Relaxed structures from a DFT study of a Si dangling bond (backed by two Si and one Ge, a centre of the Pb family) near the interface of SiO2 on Si0.75Ge0.25(001) strained to Si

They can include metastable forms and reference structures, such as a clean host or a free molecule. Learned potentials proposed many of the starting structures, and made any amorphous part.

A reaction's end (Ge20H6O69Si113, charge -1, net moment 1 μB), relaxed in r2SCAN:
208
Lattice="10.8886 0 0 0 10.8886 0 0.5327 0.1803 30.2467" pbc="T T T"
O 2.829 8.202 0.144
O 8.342 2.711 0.239
Si 1.677 7.107 0.61
Si 3.948 9.32 0.643
Si 1.301 1.292 0.721
Si 4.42 4.116 0.651
Si 7.267 1.571 0.773
Si 7.472 7.384 0.774
Si 9.158 9.106 0.757
Si 9.455 3.774 0.852
Si 2.827 5.416 1.852
Si 5.592 8.207 1.948
Si 2.838 0.041 1.976
Si 8.338 5.524 1.973
Si 0.107 8.206 1.974
Si 5.698 2.772 2.063
Si 8.303 10.85 2.1
Si 0.054 2.602 2.188
Si 4.223 1.411 3.328
Si 1.514 4.069 3.318
Si 4.212 6.785 3.264
Si 1.481 9.556 3.349
Si 7.015 4.156 3.404
Si 9.709 6.812 3.381
Si 6.864 9.553 3.412
Si 9.614 1.281 3.531
Si 2.885 2.764 4.706
Ge 5.538 5.449 4.744
Si 2.877 8.175 4.651
Si 8.306 8.19 4.702
Si 8.314 2.761 4.782
Ge 0.142 5.405 4.758
Ge 0.127 10.82 4.844
Ge 5.51 10.908 4.789
Ge 1.54 6.837 6.128
Ge 6.952 6.849 6.146
Si 4.152 9.5 6.143
Ge 1.525 1.403 6.151
Ge 6.931 1.415 6.177
Si 4.192 4.082 6.157
Si 9.662 4.06 6.184
Si 9.608 9.476 6.19
Si 5.54 2.759 7.546
Si 2.868 5.444 7.536
Si 8.301 5.427 7.518
Si 5.536 8.193 7.524
Si 10.997 8.152 7.524
Si 2.842 10.871 7.528
Si 8.289 10.882 7.539
Si 11.01 2.726 7.555
Si 4.174 1.386 8.867
Si 9.629 1.373 8.908
Si 1.511 4.07 8.888
Si 6.946 4.082 8.893
Si 4.197 6.831 8.907
Si 9.642 6.796 8.875
Si 1.473 9.512 8.878
Si 6.909 9.535 8.887
Si 8.283 8.163 10.207
Si 2.87 2.741 10.267
Si 8.29 2.745 10.281
Ge 5.558 5.426 10.287
Ge 10.992 5.401 10.26
Si 2.842 8.203 10.264
Ge 5.509 10.907 10.26
Ge 10.978 10.853 10.285
Si 9.569 9.475 11.639
Ge 1.515 1.374 11.67
Ge 6.877 1.418 11.695
Si 4.202 4.061 11.703
Si 9.642 4.063 11.695
Ge 1.503 6.796 11.664
Ge 6.962 6.833 11.685
Si 4.145 9.573 11.679
Si 11.017 2.719 13.039
Si 10.913 8.107 12.985
Si 5.538 8.235 12.98
Si 8.197 10.819 12.981
Si 2.899 5.439 13.064
Si 8.318 5.428 13.08
Si 2.833 10.906 13.129
Si 5.511 2.762 13.168
Si 9.575 1.293 14.239
Si 1.389 9.429 14.297
Si 1.543 4.058 14.392
Si 4.231 6.923 14.367
Si 6.843 9.53 14.423
Si 6.962 4.127 14.484
Si 9.637 6.797 14.475
Si 4.169 1.392 14.583
Si 10.872 10.762 15.567
Si 8.343 2.646 15.7
Si 2.821 8.252 15.71
Ge 11.089 5.424 15.8
Ge 5.735 5.736 15.804
Si 8.278 8.242 15.763
Si 3.009 2.979 15.934
Ge 5.509 10.827 15.971
O 1.042 0.921 16.268
Si 10.051 3.636 16.964
Si 7.245 1.152 17.14
Si 4.184 4.62 17.071
Si 1.811 6.625 17.084
Si 9.398 9.777 17.087
Si 3.524 10.011 17.152
Si 0.785 2.03 17.422
O 2.29 2.651 17.439
Ge 6.969 7.15 17.441
O 3.023 5.651 17.631
O 8.33 10.905 17.655
H 4.086 8.681 17.982
H 9.631 4.002 18.329
O 4.994 4.009 18.353
O 1.084 7.228 18.42
O 9.957 8.978 18.417
O 6.768 2.018 18.451
O 11.183 1.232 18.747
Si 5.452 8.456 18.684
Si 6.297 3.424 19.096
O 7.534 4.484 19.148
O 9.578 6.433 19.212
Si 10.62 7.691 19.155
Si 7.997 6.035 19.378
O 5.82 9.879 19.401
O 4.964 7.442 19.875
Si 10.919 1.273 20.331
O 5.835 3.147 20.609
O 11.044 8.166 20.648
O 9.331 1.226 20.709
O 0.674 2.643 20.871
Si 5.606 10.446 20.919
O 4.627 0.828 21.023
O 7.709 6.341 20.967
O 0.693 10.815 20.961
O 3.254 3.015 21.265
Si 4.712 2.385 21.472
Si 4.638 7.675 21.452
O 7.037 10.913 21.47
O 1.589 5.012 21.625
Si 10.925 9.472 21.591
O 3.098 7.276 21.726
Si 8.579 0.286 21.803
Si 1.767 3.389 21.786
O 4.946 9.235 21.78
O 9.342 9.746 21.838
Si 7.073 6.133 22.448
O 5.577 6.743 22.369
Si 2.346 6.102 22.55
O 7.027 4.57 22.895
O 5.225 2.557 23.002
O 0.769 9.203 22.995
O 8.68 0.988 23.247
O 1.476 2.872 23.287
O 3.47 5.256 23.352
O 1.361 6.746 23.648
O 7.859 6.975 23.584
Si 6.22 3.523 23.847
H 1.936 3.266 24.036
Si 0.717 8.124 24.191
O 10.099 7.806 24.612
Si 8.089 1.218 24.725
O 7.203 2.574 24.705
O 5.351 4.394 24.898
Si 3.922 5.135 24.891
Si 8.65 7.24 24.971
O 7.198 10.805 25.151
O 2.758 4.212 25.547
O 1.498 8.713 25.454
O 4.036 6.591 25.567
O 9.346 1.449 25.714
O 8.762 5.825 25.761
O 7.962 8.372 25.912
O 5.448 8.835 25.947
Si 6.891 9.564 26.162
H 2.916 10.665 26.196
O 0.774 2.694 26.382
Si 4.556 7.67 26.663
Si 2.202 9.483 26.69
Si 10.169 2.237 26.859
Si 2.045 3.575 26.855
O 9.371 3.61 27.206
Si 8.99 5.19 27.238
O 3.273 8.415 27.314
O 3.128 2.626 27.579
O 5.295 4.162 27.651
O 6.932 10.195 27.656
O 1.635 4.794 27.817
O 5.426 6.838 27.753
O 1.088 9.957 27.762
O 10.196 6.033 27.941
O 5.381 1.456 27.969
O 10.351 1.184 28.079
O 7.615 5.355 28.057
Si 4.58 2.829 28.26
Si 6.034 5.449 28.338
Si 6.163 0.247 28.734
Si 0.595 5.54 28.808
Si 11.035 10.778 28.798
O 9.933 9.763 29.418
O 1.4 6.746 29.514
O 5.11 10.209 29.541
H 7.716 7.327 29.585
O 7.233 0.956 29.702
O 4.438 3.128 29.843
O 10.932 4.459 29.859
O 5.774 5.372 29.938
H 2.358 2.443 30.003
O 0.999 0.374 30.072

A reaction's end (Ge20H6O69Si113, charge -1, net moment 1 μB), relaxed in r2SCAN:
208
Lattice="10.8886 0 0 0 10.8886 0 0.5327 0.1803 30.2467" pbc="T T T"
O 2.828 8.209 0.137
O 8.341 2.72 0.237
Si 4.419 4.124 0.647
Si 1.673 7.116 0.602
Si 3.948 9.326 0.636
Si 1.304 1.296 0.719
Si 7.266 1.579 0.769
Si 9.453 3.785 0.845
Si 7.473 7.391 0.772
Si 9.159 9.114 0.754
Si 2.826 5.425 1.846
Si 5.592 8.215 1.943
Si 2.842 0.046 1.974
Si 8.338 5.531 1.972
Si 0.108 8.213 1.971
Si 5.698 2.781 2.059
Si 8.304 10.858 2.097
Si 0.056 2.613 2.18
Si 4.227 1.416 3.325
Si 1.517 4.076 3.314
Si 4.213 6.791 3.259
Si 1.485 9.561 3.347
Si 7.017 4.161 3.402
Si 9.713 6.817 3.378
Si 6.866 9.558 3.409
Si 9.619 1.289 3.524
Si 2.881 8.179 4.649
Si 2.888 2.77 4.702
Ge 5.54 5.455 4.741
Si 8.309 8.196 4.699
Si 8.319 2.767 4.778
Ge 0.146 5.411 4.755
Ge 0.131 10.827 4.84
Ge 5.514 10.914 4.786
Ge 1.532 1.407 6.148
Ge 1.546 6.84 6.127
Ge 6.957 6.853 6.144
Si 4.159 9.503 6.139
Ge 6.938 1.418 6.175
Si 4.196 4.084 6.154
Si 9.668 4.063 6.181
Si 9.614 9.48 6.186
Si 5.546 2.762 7.543
Si 2.873 5.445 7.534
Si 8.307 5.429 7.515
Si 5.544 8.198 7.522
Si 11.002 8.155 7.521
Si 2.849 10.872 7.524
Si 8.296 10.884 7.537
Si 11.016 2.729 7.552
Si 4.184 1.385 8.864
Si 9.637 1.374 8.905
Si 1.518 4.069 8.887
Si 6.954 4.083 8.89
Si 4.203 6.836 8.9
Si 9.649 6.797 8.874
Si 1.481 9.512 8.875
Si 6.92 9.535 8.887
Si 8.293 8.162 10.209
Si 2.879 2.737 10.261
Si 8.298 2.746 10.278
Ge 5.566 5.434 10.278
Ge 10.998 5.4 10.259
Si 2.848 8.2 10.261
Ge 5.52 10.908 10.259
Ge 10.987 10.853 10.281
Si 9.59 9.468 11.64
Ge 1.526 1.368 11.669
Ge 6.891 1.416 11.695
Si 4.213 4.063 11.686
Si 9.65 4.06 11.694
Ge 1.512 6.792 11.665
Ge 6.972 6.831 11.687
Si 4.157 9.566 11.673
Si 11.028 2.714 13.035
Si 10.928 8.1 12.996
Si 5.545 8.233 12.985
Si 8.219 10.816 12.976
Si 2.905 5.423 13.057
Si 8.328 5.424 13.083
Si 2.851 10.898 13.123
Si 5.525 2.778 13.151
Si 9.599 1.283 14.241
Si 1.411 9.426 14.305
Si 1.547 4.05 14.395
Si 4.258 6.882 14.36
Si 6.87 9.523 14.417
Si 4.173 1.416 14.548
Si 6.969 4.128 14.49
Si 9.637 6.797 14.485
Si 10.885 10.743 15.575
Si 8.364 2.644 15.69
Si 2.796 8.153 15.691
Ge 11.081 5.405 15.803
Ge 5.759 5.733 15.831
Si 8.262 8.214 15.791
Si 3.015 2.969 15.931
Ge 5.568 10.913 15.895
O 1.06 0.873 16.304
Si 10.065 3.613 16.969
Si 7.289 1.157 17.142
Si 4.197 4.597 17.07
Si 1.805 6.567 17.109
Si 3.949 9.605 17.088
Si 9.405 9.751 17.083
Si 0.8 2.005 17.432
O 2.308 2.62 17.438
Ge 6.928 7.176 17.488
O 3.018 5.6 17.646
O 8.358 10.9 17.649
H 3.021 10.524 17.805
O 5.005 3.974 18.345
H 9.638 3.976 18.333
O 1.097 7.21 18.431
O 9.984 8.967 18.412
O 6.797 2.008 18.452
Si 5.335 8.562 18.604
O 11.199 1.222 18.766
Si 6.311 3.408 19.099
O 7.537 4.477 19.15
O 9.583 6.417 19.188
Si 10.624 7.672 19.156
Si 7.998 6.034 19.369
O 5.934 9.854 19.456
O 4.756 7.535 19.763
Si 10.915 1.246 20.349
O 5.839 3.123 20.606
O 9.325 1.187 20.716
O 11.037 8.14 20.653
O 0.662 2.611 20.905
Si 5.636 10.416 20.949
O 4.645 0.8 21.013
O 7.741 6.339 20.963
O 0.695 10.784 20.967
O 3.252 2.978 21.244
Si 4.563 7.678 21.368
Si 4.713 2.355 21.463
O 1.587 4.977 21.632
Si 10.928 9.442 21.602
O 7.033 10.904 21.577
O 3.037 7.278 21.725
Si 8.591 0.261 21.838
Si 1.776 3.357 21.796
O 4.928 9.209 21.779
O 9.347 9.718 21.859
O 5.52 6.685 22.202
Si 7.019 6.123 22.402
Si 2.329 6.083 22.552
O 6.993 4.563 22.861
O 5.211 2.538 22.996
O 0.784 9.169 23.001
O 8.745 0.973 23.273
O 1.517 2.84 23.302
O 3.473 5.256 23.346
O 7.711 6.976 23.596
O 1.336 6.7 23.661
Si 6.209 3.512 23.827
H 1.967 3.254 24.047
Si 0.665 8.074 24.18
O 10.018 7.765 24.487
Si 8.1 1.219 24.727
O 7.214 2.574 24.672
O 5.346 4.377 24.89
Si 3.925 5.134 24.883
Si 8.583 7.231 24.936
O 7.196 10.813 25.145
O 2.754 4.223 25.546
O 1.37 8.63 25.503
O 4.053 6.593 25.551
O 9.333 1.454 25.745
O 8.731 5.826 25.743
O 7.954 8.377 25.903
O 5.44 8.849 25.95
H 2.837 10.608 26.075
Si 6.887 9.573 26.156
O 0.766 2.711 26.389
Si 4.547 7.678 26.653
Si 2.148 9.453 26.659
Si 10.164 2.253 26.874
Si 2.042 3.587 26.854
O 9.36 3.627 27.209
Si 8.979 5.207 27.223
O 3.249 8.414 27.282
O 3.127 2.638 27.575
O 5.296 4.174 27.648
O 6.934 10.205 27.651
O 1.637 4.807 27.819
O 5.407 6.851 27.757
O 1.089 9.98 27.762
O 10.195 6.049 27.914
O 5.381 1.466 27.965
O 10.356 1.209 28.1
O 7.609 5.382 28.053
Si 4.58 2.84 28.255
Si 6.028 5.464 28.335
Si 6.163 0.255 28.728
Si 0.587 5.557 28.794
Si 11.035 10.791 28.803
O 9.932 9.772 29.416
O 1.389 6.762 29.508
O 5.111 10.216 29.535
H 7.718 7.334 29.583
O 7.231 0.964 29.7
O 4.438 3.136 29.839
O 10.916 4.479 29.846
O 5.773 5.383 29.936
H 2.36 2.439 29.992
O 0.999 0.371 30.083
